Relaxed crystal structures

Mg2HfS4 (Pnma), relaxed in r2SCAN:
{"group": "Pnma", "cell": {"a": 12.947, "b": 7.527, "c": 6.281}, "sites": [["Mg", "4a", 0, 0, 0], ["Mg", "4c", 0.2347, 0.25, 0.4956], ["Hf", "4c", 0.4081, 0.25, 0.9167], ["S", "4c", 0.0747, 0.25, 0.7435], ["S", "4c", 0.411, 0.25, 0.2995], ["S", "8d", 0.1688, 0.5027, 0.2425]]}
